Relaxed structures: P21/c La2Si2O7(001) on F-43m AlAs(100)

2 cells of La2Si2O7(001) on 6 of AlAs(100), with [100] along [001]; the film is strained by +4.5% and −2.8% in the plane and −0.2% along its normal. The learned potential PET-MAD placed the film on the substrate, for up to three pairs of terminations. DFT then relaxed up to 6 Å on each side of the interface, with the rest of the substrate held and the rest of the film rigid, and the same atoms of each slab alone.

The interface (42 Al, 42 As, 24 La, 84 O and 24 Si atoms), relaxed in r2SCAN+rVV10:
216
Lattice="4.0073 4.0073 0 -12.0219 12.0219 0 0 0 51.84" pbc="T T F"
As -2.002 3.728 6.51
As 2.004 4.293 6.513
As -6.01 7.735 6.51
As -2.003 8.3 6.513
As -10.017 11.743 6.51
As -6.011 12.307 6.513
Al 2.007 2.007 6.689
Al -2.001 6.014 6.689
Al -6.008 10.021 6.689
Al -4.006 4.005 7.982
Al 0 4.005 7.982
Al -8.013 8.013 7.982
Al -4.008 8.012 7.982
Al -12.02 12.02 7.982
Al -8.015 12.019 7.982
As 0.015 2 9.432
As -3.993 6.007 9.432
As -0.015 6.009 9.432
As -8 10.014 9.432
As -4.022 10.016 9.432
As -8.03 14.023 9.432
Al -2.004 2.004 10.845
Al 2.004 2.004 10.845
Al -6.011 6.011 10.845
Al -2.004 6.011 10.845
Al -10.018 10.018 10.845
Al -6.011 10.018 10.845
As -2.004 4.007 12.262
As 2.004 4.007 12.262
As -6.011 8.015 12.262
As -2.004 8.015 12.262
As -10.018 12.022 12.262
As -6.011 12.022 12.262
Al 0 0 13.678
Al -4.007 4.007 13.678
Al 0 4.007 13.678
Al -8.015 8.015 13.678
Al -4.007 8.015 13.678
Al -8.015 12.022 13.678
As 0 2.004 15.095
As -4.007 6.011 15.095
As 0 6.011 15.095
As -8.015 10.018 15.095
As -4.007 10.018 15.095
As -8.015 14.026 15.095
Al -2.004 2.004 16.512
Al 2.004 2.004 16.512
Al -6.011 6.011 16.512
Al -2.004 6.011 16.512
Al -10.018 10.018 16.512
Al -6.011 10.018 16.512
As -2.004 4.007 17.929
As 2.004 4.007 17.929
As -6.011 8.015 17.929
As -2.004 8.015 17.929
As -10.018 12.022 17.929
As -6.011 12.022 17.929
Al 0 0.003 19.349
Al -8.008 8.016 19.33
Al -4.011 7.989 19.328
Al -8.007 12.088 19.316
Al -4 4 19.363
Al -0.017 3.971 19.371
As -3.914 9.987 20.707
As -7.994 10.08 20.651
As 0.041 1.954 20.811
As -4.027 6.02 20.795
As -0.071 5.995 20.762
As -8.042 14.052 20.795
Al -5.957 9.984 22.008
Al 1.966 5.831 22.117
Al -9.973 10.081 22.089
Al -5.995 6.042 22.265
Al -2.057 6.095 22.251
Al -9.995 14.028 22.32
As -5.502 12.073 23.337
As -2.3 3.92 23.35
As -6.345 8.095 23.534
As 2.15 3.985 23.764
As -9.937 11.928 23.835
As -1.969 8.056 23.982
Al -7.587 11.494 24.097
Al -0.157 4.065 24.307
Al -4.278 8.608 24.459
O -7.169 10.634 25.645
O -0.596 4.589 25.93
O -4.705 9.308 26.076
La -3.286 4.13 26.195
La -9.507 9.886 26.253
Si -5.725 10.542 26.471
O -4.851 11.873 26.466
O 1.318 6.199 26.794
Si 0.581 4.794 27.074
O 1.544 3.543 27.189
O 0.45 0.574 27.846
O -5.725 6.981 27.793
O -2.867 5.706 28.002
La -3.642 8.1 27.966
O -6.235 10.372 28.039
O -8.79 11.261 28.048
La -9.533 13.819 27.98
O -1.025 7.515 28.18
O -6.912 13.054 28.205
O -0.284 4.909 28.466
Si -1.409 6.022 28.741
Si -7.267 11.505 28.655
Si -6.177 6.897 29.327
Si -0.075 0.658 29.358
O -2.655 9.39 29.756
O -8.572 15.191 29.85
O -1.141 1.782 29.86
O -7.291 7.953 29.857
O -4.734 7.207 30.099
O -10.658 13.042 30.142
La -4.066 4.733 30.181
La -10.037 10.604 30.169
O -7.484 11.36 30.238
O -1.767 5.997 30.308
O 0.894 6.933 31.204
Si -1.715 2.131 31.352
Si -7.765 8.178 31.405
O -5.186 12.929 31.389
La 2.127 2.403 32.051
La -3.884 8.414 32.051
O 1.881 4.796 32.193
O -4.13 10.807 32.193
O -0.637 3.003 32.26
O -1.426 8.236 32.339
O -6.648 9.014 32.26
O -7.437 14.247 32.339
O -3.229 5.723 32.383
O -9.24 11.734 32.383
La -0.822 5.451 32.538
La -6.833 11.462 32.538
Si -4.588 5.337 33.197
Si -10.599 11.348 33.197
O 0.71 0.761 33.296
O -5.301 6.772 33.296
O 2.08 3.191 34.329
O -3.931 9.202 34.329
La -1.058 1.585 34.447
La -7.069 7.596 34.447
O 0.465 6.224 34.547
O -5.546 12.235 34.547
O -4.313 4.793 34.704
O -10.325 10.804 34.704
O -1.736 4.136 34.842
O -7.747 10.147 34.842
Si -3.256 3.696 35.244
Si -9.267 9.707 35.244
Si 1.901 2.893 35.903
Si -4.11 8.904 35.903
O 0.382 2.45 36.306
O -5.629 8.461 36.306
O -3.048 7.807 36.438
O -9.059 13.818 36.438
O 2.187 4.37 36.604
O -3.824 10.381 36.604
La -0.301 5.004 36.702
La -6.312 11.015 36.702
O 0.573 7.41 36.819
O -5.438 13.421 36.819
O -2.059 5.832 37.86
Si -2.775 7.267 37.948
O -8.069 11.843 37.86
Si -8.786 13.278 37.948
La -0.534 1.137 38.608
La -6.545 7.147 38.608
O -4.135 6.881 38.76
O -1.934 8.38 38.806
O -10.146 12.892 38.76
O -7.945 14.391 38.806
O -0.712 3.589 38.887
O -6.723 9.601 38.887
O 0.782 5.803 38.953
O -5.229 11.813 38.953
La -3.481 4.187 39.094
La -9.492 10.198 39.094
O 1.806 3.677 39.823
Si 0.397 4.432 39.75
O -4.204 9.688 39.823
Si -5.614 10.443 39.75
O 0.24 0.989 40.91
O -5.771 7 40.91
O -2.649 5.497 40.986
La -3.353 7.932 40.987
O -8.66 11.508 40.986
La -9.364 13.943 40.987
O -0.129 4.729 41.268
O -0.718 7.343 41.27
O -6.14 10.74 41.268
O -6.729 13.354 41.27
Si -1.205 5.851 41.748
Si -7.216 11.862 41.748
Si -0.05 0.843 42.492
Si -6.061 6.854 42.492
O -2.472 9.322 42.913
O -8.483 15.334 42.913
O -1.172 1.9 42.987
O -7.183 7.911 42.987
La -3.708 4.614 43.139
La -9.719 10.624 43.139
O -4.569 7.104 43.179
O -10.58 13.115 43.179
O -1.661 5.888 43.277
O -7.672 11.899 43.277
Si -1.458 2.322 44.587
O -2.748 3.274 44.565
Si -7.469 8.333 44.587
O -8.759 9.285 44.565
La 2.009 2.855 44.858
La -4.002 8.866 44.858
O -0.092 3.034 45.086
O -6.103 9.045 45.086
O 2.371 4.914 45.36
O -3.639 10.925 45.36

The strained slab of P21/c La2Si2O7(001) alone (24 La, 84 O and 24 Si atoms), relaxed in r2SCAN+rVV10:
132
Lattice="4.0073 4.0073 0 -12.0219 12.0219 0 0 0 33.6" pbc="T T F"
O 0.218 5.626 6.965
O -5.793 11.637 6.967
O -1.197 3.43 7.269
O -7.207 9.441 7.269
La -3.295 3.643 7.556
La -9.305 9.655 7.557
O 1.476 3.327 7.764
Si 0.133 4.212 7.761
O -4.535 9.338 7.765
Si -5.878 10.223 7.762
O 0.339 0.751 9.076
O -5.671 6.761 9.076
O -2.75 5.468 9.184
La -3.622 7.977 9.208
O -8.761 11.48 9.183
La -9.634 13.989 9.208
O -0.145 4.64 9.363
O -6.157 10.651 9.364
O -0.827 7.237 9.498
O -6.837 13.248 9.499
Si -1.262 5.694 9.889
Si -7.273 11.705 9.889
Si -0.125 0.75 10.606
Si -6.136 6.76 10.606
O -1.207 1.866 11.09
O -7.218 7.877 11.09
O -2.622 9.27 11.065
O -8.633 15.281 11.065
La -3.988 4.675 11.401
O -4.695 7.103 11.378
La -9.999 10.686 11.401
O -10.707 13.114 11.378
O -1.569 5.515 11.464
O -7.581 11.527 11.464
O 0.863 6.913 12.543
O -5.148 12.924 12.542
Si -1.722 2.149 12.618
Si -7.733 8.16 12.618
La 2.15 2.397 13.283
La -3.861 8.408 13.283
O 1.904 4.79 13.425
O -4.107 10.801 13.425
O -0.614 2.996 13.492
O -6.625 9.007 13.492
O -3.206 5.717 13.614
O -1.403 8.23 13.571
O -9.217 11.728 13.614
O -7.414 14.241 13.571
La -0.799 5.445 13.769
La -6.81 11.456 13.769
Si -4.565 5.33 14.429
Si -10.576 11.341 14.429
O 0.733 0.755 14.527
O -5.278 6.766 14.527
O 2.103 3.185 15.561
O -3.908 9.196 15.561
La -1.035 1.578 15.678
La -7.046 7.589 15.678
O 0.488 6.218 15.779
O -5.523 12.229 15.779
O -4.291 4.787 15.936
O -10.302 10.798 15.936
O -1.713 4.13 16.074
O -7.724 10.141 16.074
Si -3.233 3.69 16.476
Si -9.244 9.701 16.476
Si 1.924 2.887 17.135
Si -4.087 8.898 17.135
O 0.405 2.444 17.538
O -5.606 8.455 17.538
O -3.026 7.8 17.67
O -9.036 13.811 17.67
O 2.21 4.364 17.836
O -3.801 10.374 17.836
La -0.278 4.998 17.933
La -6.289 11.008 17.933
O 0.596 7.403 18.05
O -5.415 13.414 18.05
O -2.036 5.826 19.092
O -8.047 11.837 19.092
Si -2.752 7.261 19.179
Si -8.763 13.272 19.179
La -0.511 1.13 19.84
La -6.522 7.141 19.84
O -4.112 6.875 19.992
O -1.911 8.373 20.038
O -10.123 12.886 19.992
O -7.922 14.384 20.038
O -0.689 3.583 20.119
O -6.7 9.594 20.119
O 0.805 5.796 20.185
O -5.206 11.807 20.185
La -3.458 4.18 20.326
La -9.469 10.191 20.326
Si 0.42 4.426 20.982
Si -5.591 10.437 20.982
O 1.829 3.671 21.055
O -4.182 9.682 21.055
O 0.263 0.982 22.142
O -5.748 6.993 22.142
O -2.626 5.491 22.218
La -3.33 7.926 22.219
O -8.637 11.502 22.218
La -9.341 13.937 22.219
O -0.106 4.723 22.499
O -0.695 7.337 22.502
O -6.117 10.734 22.499
O -6.706 13.348 22.502
Si -1.182 5.845 22.979
Si -7.193 11.856 22.979
Si -0.027 0.837 23.724
Si -6.038 6.847 23.724
O -2.449 9.316 24.145
O -8.46 15.327 24.145
O -1.149 1.894 24.218
O -7.16 7.905 24.218
La -3.685 4.607 24.37
O -4.546 7.098 24.41
La -9.696 10.618 24.37
O -10.557 13.109 24.41
O -1.638 5.882 24.509
O -7.649 11.893 24.509
Si -1.435 2.316 25.819
O -2.725 3.268 25.797
Si -7.446 8.327 25.819
O -8.736 9.279 25.797
La 2.032 2.848 26.089
La -3.979 8.859 26.089
O -0.069 3.027 26.318
O -6.08 9.038 26.318
O 2.394 4.908 26.592
O -3.617 10.919 26.592

The interface (42 Al, 42 As, 24 La, 84 O and 24 Si atoms), relaxed in r2SCAN+rVV10:
216
Lattice="4.0073 4.0073 0 -12.0219 12.0219 0 0 0 53.76" pbc="T T F"
As -2.002 3.728 7.099
As 2.004 4.293 7.101
As -6.01 7.735 7.099
As -2.003 8.3 7.101
As -10.017 11.743 7.099
As -6.011 12.307 7.101
Al 2.007 2.007 7.278
Al -2.001 6.014 7.278
Al -6.008 10.021 7.278
Al -4.006 4.005 8.571
Al 0 4.005 8.571
Al -8.013 8.013 8.571
Al -4.008 8.012 8.571
Al -12.02 12.02 8.571
Al -8.015 12.019 8.571
As 0.015 2 10.021
As -3.993 6.007 10.021
As -0.015 6.009 10.021
As -8 10.014 10.021
As -4.022 10.016 10.021
As -8.03 14.023 10.021
Al -2.004 2.004 11.434
Al 2.004 2.004 11.434
Al -6.011 6.011 11.434
Al -2.004 6.011 11.434
Al -10.018 10.018 11.434
Al -6.011 10.018 11.434
As -2.004 4.007 12.85
As 2.004 4.007 12.85
As -6.011 8.015 12.85
As -2.004 8.015 12.85
As -10.018 12.022 12.85
As -6.011 12.022 12.85
Al 0 0 14.267
Al -4.007 4.007 14.267
Al 0 4.007 14.267
Al -8.015 8.015 14.267
Al -4.007 8.015 14.267
Al -8.015 12.022 14.267
As 0 2.004 15.684
As -4.007 6.011 15.684
As 0 6.011 15.684
As -8.015 10.018 15.684
As -4.007 10.018 15.684
As -8.015 14.026 15.684
Al -2.004 2.004 17.101
Al 2.004 2.004 17.101
Al -6.011 6.011 17.101
Al -2.004 6.011 17.101
Al -10.018 10.018 17.101
Al -6.011 10.018 17.101
As -2.004 4.007 18.517
As 2.004 4.007 18.517
As -6.011 8.015 18.517
As -2.004 8.015 18.517
As -10.018 12.022 18.517
As -6.011 12.022 18.517
Al -0.003 3.998 19.861
Al -4.029 4.052 19.938
Al -8.005 15.998 19.922
Al -4.007 8.082 19.964
Al -7.994 11.972 19.953
Al -4.014 12.009 19.974
As 0.031 2.064 21.345
As -0.021 5.94 21.306
As -4.127 6.056 21.324
As -7.95 14.015 21.3
As -7.957 9.982 21.403
As -3.994 10.05 21.461
Al -2.119 5.994 22.649
Al 1.988 5.919 22.755
Al -9.983 10.081 22.785
Al -9.886 14.013 22.762
Al -5.989 9.913 22.925
Al -6.015 6.125 22.964
Al 0.05 3.9 23.371
As -1.767 7.925 24.006
As -2.159 3.97 24.108
As -10.381 12.104 24.146
As -6.075 12.014 24.174
As 2.184 4.006 24.282
As -6.006 8.075 24.613
Al -8.266 12.511 25.141
Al -3.682 7.786 25.447
O -7.826 13.79 26.437
O -3.774 6.231 26.534
La -0.017 7.933 26.541
La -9.385 9.459 26.63
O -8.636 11.555 26.726
O -2.573 8.313 26.916
O -1.238 6.082 27.504
Si -2.671 6.838 27.604
Si -8.179 12.789 27.702
O -6.747 12.368 28.305
O -2.785 3.571 28.645
O -8.379 9.473 28.777
O -9.258 13.196 28.788
La -0.247 4.332 28.944
O 0.199 2.008 29.112
O -3.137 6.846 29.136
La -6.033 10.201 29.082
O -5.673 7.84 29.183
O 2.077 3.664 29.514
Si 1.739 2.087 29.674
O -3.782 9.463 29.653
Si -4.174 7.901 29.831
Si -3.005 3.331 30.247
Si -8.84 9.266 30.329
O 0.608 5.797 30.622
O -5.222 11.738 30.719
O -1.519 3.626 30.927
O -4.12 4.32 30.876
O -9.983 10.268 30.884
La -0.836 1.036 31.112
O -7.383 9.579 31.062
La -6.801 6.99 31.19
O -10.365 13.604 31.206
O -4.346 7.466 31.362
O -8.022 15.251 32.276
Si -0.597 8.54 32.425
O -2.043 9.241 32.415
Si -6.584 14.534 32.391
La -0.711 4.759 33.069
La -6.722 10.77 33.069
O -0.958 7.152 33.211
O -6.969 13.163 33.211
O -3.476 5.358 33.279
O -9.487 11.369 33.279
O -0.057 2.068 33.401
O 1.746 4.581 33.357
O -6.068 8.079 33.401
O -4.265 10.592 33.357
La -3.661 7.807 33.556
La -9.672 13.818 33.556
Si -1.416 1.681 34.215
Si -7.427 7.692 34.215
O -2.129 3.117 34.314
O -8.14 9.128 34.314
O -0.759 5.547 35.348
O -6.77 11.558 35.348
La -3.897 3.94 35.465
La -9.908 9.951 35.465
O -2.374 8.58 35.565
O -8.385 14.591 35.565
O 2.866 5.145 35.723
O -3.145 11.156 35.723
O -4.575 6.492 35.861
O -10.586 12.503 35.861
Si 3.924 4.048 36.262
Si -2.087 10.059 36.262
Si -0.938 5.249 36.922
Si -6.949 11.259 36.922
O -2.457 4.806 37.324
O -8.468 10.817 37.324
O 0.124 4.152 37.456
O -5.887 10.162 37.456
O -0.652 6.725 37.622
O -6.663 12.736 37.622
La -3.14 7.359 37.72
La -9.151 13.37 37.72
O 3.745 3.754 37.837
O -2.265 9.765 37.837
O 1.113 2.177 38.878
O -4.897 8.188 38.878
Si 0.397 3.612 38.966
Si -5.614 9.623 38.966
La -3.373 3.492 39.627
La -9.384 9.503 39.627
O -0.963 3.226 39.779
O 1.238 4.724 39.825
O -6.974 9.237 39.779
O -4.773 10.735 39.825
O -3.551 5.945 39.905
O -9.562 11.956 39.905
O -2.057 8.158 39.972
O -8.068 14.169 39.972
La -0.309 0.531 40.113
La -6.32 6.542 40.113
O -1.033 6.033 40.841
Si -2.442 6.788 40.768
O -7.043 12.044 40.841
Si -8.453 12.799 40.768
O -2.735 3.712 41.953
O -8.745 9.723 41.953
O 0.45 1.739 42.123
La -0.257 4.3 42.071
O -5.561 7.75 42.123
La -6.268 10.311 42.071
O -2.981 7.023 42.289
O -8.992 13.034 42.289
O 2.347 3.563 42.376
O -3.664 9.574 42.376
Si 1.919 2.055 42.805
Si -4.092 8.066 42.805
Si -2.859 3.272 43.513
Si -8.87 9.283 43.513
O 0.833 5.687 43.665
O -5.178 11.698 43.665
La -0.852 1.012 44.086
O -1.305 3.34 44.072
La -6.863 7.023 44.086
O -7.316 9.351 44.072
O -3.923 4.217 44.3
O -9.934 10.228 44.3
O 1.627 1.91 44.395
O -4.384 7.921 44.395
O -1.955 9.462 45.552
O -7.966 15.473 45.552
Si -0.577 8.54 45.762
Si -6.588 14.551 45.762
La -3.327 7.521 46.432
La -9.338 13.533 46.432
O -1.186 7.224 46.46
O -7.197 13.235 46.46
O -3.567 5.391 46.654
O -9.578 11.402 46.654

The strained slab of P21/c La2Si2O7(001) alone (24 La, 84 O and 24 Si atoms), relaxed in r2SCAN+rVV10:
132
Lattice="4.0073 4.0073 0 -12.0219 12.0219 0 0 0 33.6" pbc="T T F"
O -3.462 6.108 6.74
O -9.484 11.599 6.853
La -3.795 3.999 7.001
O -1.907 8.271 7.145
O -8.47 14.182 7.058
Si -8.605 12.688 7.594
Si -2.484 6.891 7.741
O -1.102 5.952 7.904
O -7.118 12.228 8.104
La -6.761 14.737 8.414
O -2.633 3.503 9.012
O -8.683 9.584 9.12
O -9.393 12.856 9.132
O -3.171 7.084 9.202
La -6.263 10.345 9.234
La -0.179 4.332 9.289
O 0.255 1.999 9.399
O -5.772 7.98 9.421
O 2.365 3.495 9.775
O -3.906 9.638 9.825
Si 1.809 1.981 9.957
Si -4.231 8.056 9.986
Si -2.928 3.302 10.599
Si -8.942 9.269 10.674
O 0.709 5.755 10.965
O -5.411 11.766 11.031
O -4.065 4.287 11.166
O -10.128 10.312 11.154
O -1.454 3.612 11.283
La -0.814 1.042 11.444
La -6.819 7.023 11.392
O -7.499 9.572 11.386
O -4.333 7.574 11.532
O -10.37 13.575 11.513
O -2.029 9.266 12.641
O -8.052 15.287 12.645
Si -0.596 8.553 12.696
Si -6.616 14.564 12.709
La -0.711 4.772 13.344
La -6.722 10.783 13.344
O -0.957 7.164 13.486
O -6.968 13.175 13.486
O 1.747 4.594 13.632
O -3.475 5.371 13.553
O -4.264 10.605 13.632
O -9.486 11.382 13.553
O -0.056 2.081 13.675
O -6.067 8.092 13.675
La -3.66 7.82 13.83
La -9.671 13.831 13.83
Si -1.415 1.694 14.49
Si -7.426 7.705 14.49
O -2.128 3.13 14.588
O -8.139 9.141 14.588
O -0.758 5.56 15.622
O -6.769 11.571 15.622
La -3.896 3.953 15.739
La -9.907 9.964 15.739
O -2.373 8.593 15.84
O -8.384 14.604 15.84
O -1.141 1.151 15.997
O -7.152 7.162 15.997
O -4.575 6.505 16.135
O -10.585 12.516 16.135
Si 3.924 4.061 16.537
Si -2.087 10.072 16.537
Si -0.937 5.261 17.196
Si -6.948 11.272 17.196
O -2.456 4.819 17.599
O -8.467 10.83 17.599
O 0.124 4.164 17.731
O -5.886 10.175 17.731
O -0.651 6.738 17.897
O -6.662 12.749 17.897
La -3.139 7.372 17.994
La -9.15 13.383 17.994
O 3.746 3.767 18.111
O -2.265 9.778 18.111
O 1.114 2.19 19.153
Si 0.398 3.625 19.24
O -4.897 8.201 19.153
Si -5.613 9.636 19.24
La -3.372 3.505 19.901
La -9.383 9.516 19.901
O -0.963 3.238 20.053
O 1.238 4.737 20.099
O -6.973 9.249 20.053
O -4.773 10.748 20.099
O -3.55 5.958 20.18
O -2.056 8.171 20.246
O -9.561 11.969 20.18
O -8.067 14.182 20.246
La -0.308 0.544 20.387
La -6.319 6.555 20.387
Si -2.441 6.801 21.043
Si -8.452 12.812 21.043
O -1.032 6.046 21.115
O -7.043 12.057 21.115
O -2.734 3.725 22.227
O -8.745 9.736 22.227
La -0.256 4.313 22.346
La -6.267 10.324 22.346
O 0.45 1.752 22.398
O -5.561 7.763 22.398
O -2.98 7.036 22.563
O -8.991 13.047 22.563
O 2.348 3.576 22.65
O -3.663 9.587 22.65
Si 1.92 2.068 23.079
Si -4.091 8.079 23.079
Si -2.858 3.285 23.788
Si -8.869 9.296 23.788
O 0.834 5.7 23.939
O -5.177 11.711 23.939
O -1.304 3.353 24.346
O -7.315 9.364 24.346
La -0.851 1.025 24.36
La -6.862 7.036 24.36
O -3.923 4.229 24.575
O -9.933 10.24 24.575
O 1.628 1.923 24.669
O -4.383 7.934 24.669
O -1.954 9.474 25.827
O -7.965 15.485 25.827
Si -0.576 8.553 26.036
Si -6.587 14.563 26.036
O -1.185 7.237 26.735
La -3.327 7.534 26.706
O -7.196 13.248 26.735
La -9.338 13.545 26.706
O -3.567 5.404 26.928
O -9.578 11.415 26.928

The interface (42 Al, 42 As, 24 La, 84 O and 24 Si atoms), relaxed in r2SCAN+rVV10:
216
Lattice="4.0073 4.0073 0 -12.0219 12.0219 0 0 0 53.76" pbc="T T F"
As -2.001 3.984 6.542
As -6.008 7.992 6.542
As -10.015 11.999 6.542
Al -3.483 4.006 8.335
Al -0.526 4.009 8.338
Al -7.49 8.014 8.335
Al -4.533 8.017 8.338
Al -11.498 12.021 8.335
Al -8.54 12.024 8.338
As 0.004 2.005 9.651
As -4.003 6.012 9.651
As 0 6.012 9.653
As -8.011 10.02 9.651
As -4.007 10.019 9.653
As -8.015 14.026 9.653
Al 2.004 2.027 11.082
Al -2.004 6.035 11.082
Al 2.005 5.987 11.079
Al -6.011 10.042 11.082
Al -2.003 9.994 11.079
Al -6.01 14.001 11.079
As -2.004 4.007 12.491
As 2.004 4.007 12.491
As -6.011 8.015 12.491
As -2.004 8.015 12.491
As -10.018 12.022 12.491
As -6.011 12.022 12.491
Al 0 0 13.908
Al -4.007 4.007 13.908
Al 0 4.007 13.908
Al -8.015 8.015 13.908
Al -4.007 8.015 13.908
Al -8.015 12.022 13.908
As 0 2.004 15.325
As -4.007 6.011 15.325
As 0 6.011 15.325
As -8.015 10.018 15.325
As -4.007 10.018 15.325
As -8.015 14.026 15.325
Al -2.004 2.004 16.741
Al 2.004 2.004 16.741
Al -6.011 6.011 16.741
Al -2.004 6.011 16.741
Al -10.018 10.018 16.741
Al -6.011 10.018 16.741
As -2.004 4.007 18.158
As 2.004 4.007 18.158
As -6.011 8.015 18.158
As -2.004 8.015 18.158
As -10.018 12.022 18.158
As -6.011 12.022 18.158
Al 0 0 19.575
Al -4.007 4.007 19.575
Al 0 4.007 19.575
Al -8.015 8.015 19.575
Al -4.007 8.015 19.575
Al -8.015 12.022 19.575
As -3.93 6.013 20.912
As 0.053 6.009 21.009
As -8.071 10.007 21.015
As -4.051 10.024 20.984
As -8.013 14.035 20.977
As 0.018 2.006 21.059
Al -1.935 9.948 22.234
Al -1.973 6.109 22.363
Al -6.07 10.176 22.436
Al -1.992 2.004 22.496
Al -9.951 13.992 22.453
Al -6.08 13.99 22.476
As -6.139 7.942 23.549
As -2.125 4.155 23.783
As -2.018 8.082 23.814
As -9.858 11.984 23.87
As 2.154 3.951 23.987
As -6.234 12.069 23.987
Al -4.138 9.102 24.768
Al -0.087 3.704 24.918
Al -4.089 4.914 25.104
Al -4.077 11.69 25.123
Al -11.678 12.263 25.391
Al -8.075 11.298 25.595
As -5.163 7.092 25.703
As -0.477 2.175 26.596
As -7.421 9.311 26.702
O -4.165 4.417 26.812
O -7.271 15.127 26.783
O -8.87 12.146 27.001
La -9.521 14.45 27.414
La -2.522 8.12 27.539
O -2.142 5.939 27.719
Si -10.105 11.505 27.924
Si -3.603 5.382 28.047
O -4.563 6.706 28.183
O -10.589 12.834 28.715
O -9.874 10.361 29.007
O -3.23 9.343 29.313
O 2.535 3.349 29.43
O -3.897 4.522 29.384
La -6.562 7.855 29.396
La -0.626 1.745 29.688
O 1.038 6.063 29.811
O -4.866 12.05 29.751
O -7.398 10.098 30.121
O -1.377 3.995 30.216
Si -8.947 9.628 30.173
Si -2.945 3.604 30.34
Si -3.562 9.065 30.891
Si 2.357 2.968 31.014
O -5.125 8.679 31.13
O 0.831 2.558 31.388
O -2.631 7.867 31.465
O -8.641 13.843 31.476
O -3.267 10.503 31.607
O 2.665 4.424 31.701
O -9.544 9.643 31.678
La -5.915 11.109 31.69
La 0.066 5.072 31.774
O -3.477 3.569 31.855
O -1.71 5.879 32.946
Si -2.405 7.33 32.996
O -7.69 11.876 32.971
Si -8.4 13.316 33.011
La -0.169 1.196 33.651
La -6.18 7.207 33.651
O -3.787 6.96 33.792
O -9.798 12.971 33.792
O -0.347 3.653 33.938
O -1.573 8.449 33.859
O -6.358 9.664 33.938
O -7.584 14.46 33.859
O 1.148 5.857 33.982
O -4.863 11.868 33.982
La -3.132 4.257 34.137
La -9.143 10.268 34.137
Si 0.761 4.499 34.796
Si -5.25 10.51 34.796
O 2.196 3.785 34.895
O -3.815 9.796 34.895
O 0.619 1.148 35.929
O -5.392 7.159 35.929
La -2.991 8.028 36.046
La -9.002 14.039 36.046
O -2.359 5.544 36.146
O -8.37 11.555 36.146
O 0.217 4.773 36.304
O -5.794 10.784 36.304
O -0.44 7.35 36.442
O -6.451 13.361 36.442
Si -0.88 5.831 36.843
Si -6.891 11.841 36.843
Si 0.321 0.969 37.503
Si -5.69 6.98 37.503
O -2.126 9.469 37.905
O -8.137 15.48 37.905
O -0.777 2.031 38.037
O -6.787 8.042 38.037
O -4.213 7.266 38.203
O -10.225 13.277 38.203
La -3.579 4.778 38.301
La -9.59 10.789 38.301
O -1.174 5.652 38.418
O -7.184 11.664 38.418
Si -1.316 2.304 39.547
O -2.751 3.021 39.459
Si -7.327 8.315 39.547
O -8.762 9.031 39.459
La -3.439 8.553 40.208
La -9.45 14.563 40.208
O -0.204 3.145 40.406
O 2.305 4.951 40.36
O -6.215 9.156 40.406
O -3.706 10.962 40.36
O -0.986 8.375 40.486
O -6.997 14.386 40.486
O -2.781 5.861 40.553
O -8.792 11.872 40.553
La -0.389 5.605 40.694
La -6.4 11.616 40.694
Si -4.151 5.476 41.349
Si -10.162 11.487 41.349
O -4.906 6.886 41.422
O -10.917 12.896 41.422
O 2.791 3.18 42.534
O -3.22 9.191 42.534
La -0.628 1.65 42.652
O 0.818 6.364 42.705
La -6.639 7.661 42.652
O -5.193 12.375 42.705
O -3.916 4.937 42.87
O -9.927 10.948 42.87
O -1.365 4.254 42.957
O -7.376 10.265 42.957
Si -2.873 3.826 43.386
Si -8.884 9.837 43.386
Si 2.352 3.056 44.094
Si -3.659 9.066 44.094
O 0.759 2.74 44.246
O -5.252 8.751 44.246
O 2.42 4.61 44.653
La 0.091 5.063 44.667
O -3.591 10.621 44.653
La -5.92 11.074 44.667
O -2.715 8.002 44.881
O -8.726 14.013 44.881
O -3.018 3.534 44.976
O -9.029 9.545 44.976
O -1.477 5.963 46.133
O -7.488 11.974 46.133
Si -2.399 7.341 46.343
Si -8.41 13.352 46.343
La -3.417 4.59 47.013
O -3.715 6.732 47.041
La -9.428 10.601 47.013
O -9.726 12.743 47.041
O -1.541 8.358 47.235
O -7.552 14.369 47.235
